Relaxed point defects in InP (F-43m)

Each is one defect in a periodic cell, named by the atoms that it adds and removes. Nearby atoms may have rearranged, and its site needn't be the most stable one. Unless it was free, the lattice is the bulk crystal's, which may come from another functional.

Na in place of one In atom (In26NaP27, charge -1, atomic moments summing to 0.5 μB), relaxed in HSE06:
54
Lattice="-8.8602 0 8.8602 0 8.8602 8.8602 -8.8602 8.8602 0" pbc="T T T"
In -5.913 2.994 2.947
In -2.972 0.063 2.961
In -8.878 5.902 3.003
P -4.433 4.467 4.427
P -7.378 7.412 4.419
P -10.332 10.378 4.423
In -5.899 0.059 5.891
In -2.955 2.993 5.903
In -11.811 5.916 5.912
In -5.922 5.941 5.911
In -8.866 8.885 5.892
P -7.383 4.433 7.378
P -10.335 7.404 7.385
P -4.428 7.413 7.369
P -13.295 10.378 7.387
P -7.386 10.361 7.378
P -10.34 13.328 7.379
In -14.72 5.905 8.843
In -8.862 5.908 8.856
In -3.01 5.906 8.865
In -11.828 8.884 8.855
In -5.902 8.885 8.856
In -14.828 11.796 8.909
In -8.866 11.847 8.855
Na -8.855 17.424 8.875
P -10.341 4.435 10.336
P -13.3 7.411 10.344
P -7.389 7.404 10.331
P -16.293 10.305 10.286
P -10.341 10.36 10.335
P -4.433 10.378 10.325
P -13.319 13.273 10.335
P -7.388 13.328 10.332
P -10.504 16.107 10.496
In -17.67 11.797 11.749
In -11.807 5.94 11.799
In -5.916 5.917 11.803
In -8.862 8.885 11.82
In -14.805 8.955 11.775
In -11.831 11.831 11.828
P -10.348 7.412 13.293
P -13.29 10.329 13.292
P -7.392 10.377 13.29
P -16.246 13.273 13.259
P -10.339 13.27 13.322
P -13.292 16.248 13.287
In -8.849 5.907 14.712
In -14.754 11.833 14.748
In -11.775 8.955 14.804
In -8.916 11.789 14.828
P -16.09 16.114 16.084
P -13.261 13.27 16.244
P -10.28 10.293 16.301
In -11.753 11.79 17.664

Na in place of one In atom (In26NaP27, atomic moments summing to 1 μB), loosely relaxed in HSE06:
54
Lattice="-8.8602 0 8.8602 0 8.8602 8.8602 -8.8602 8.8602 0" pbc="T T T"
In -2.994 0.065 2.985
In -5.905 2.983 2.956
In -8.833 5.881 3.026
P -4.432 4.462 4.428
P -7.372 7.417 4.431
P -10.334 10.366 4.431
In -5.874 0.065 5.867
In -2.96 2.986 5.898
In -11.803 5.913 5.919
In -5.915 5.935 5.908
In -8.866 8.882 5.905
P -7.387 4.443 7.374
P -10.334 7.399 7.386
P -4.435 7.421 7.363
P -13.287 10.367 7.385
P -7.384 10.356 7.382
P -10.34 13.31 7.381
In -3.022 5.896 8.818
In -5.952 2.949 8.865
In -14.696 5.884 8.891
In -8.861 5.914 8.859
In -11.815 8.882 8.854
In -5.907 8.882 8.862
In -8.862 11.835 8.858
Na -8.831 17.399 8.89
P -10.345 4.443 10.334
P -7.388 7.4 10.332
P -16.251 10.346 10.33
P -10.338 10.356 10.336
P -4.434 10.369 10.329
P -13.311 13.275 10.34
P -7.383 13.31 10.337
P -13.286 7.416 10.351
P -10.536 16.054 10.538
In -8.853 2.95 11.768
In -11.809 5.934 11.808
In -5.92 5.918 11.798
In -14.781 8.934 11.799
In -8.858 8.882 11.813
In -11.819 11.826 11.823
P -10.355 7.421 13.287
P -13.285 10.345 13.296
P -7.391 10.368 13.288
P -16.239 13.276 13.268
P -10.338 13.269 13.321
P -13.291 16.23 13.29
In -8.899 5.893 14.697
In -11.778 8.95 14.803
In -14.759 11.827 14.761
In -8.894 11.787 14.824
P -16.043 16.054 16.044
P -13.262 13.269 16.244
P -10.282 10.3 16.298
In -11.757 11.787 17.689
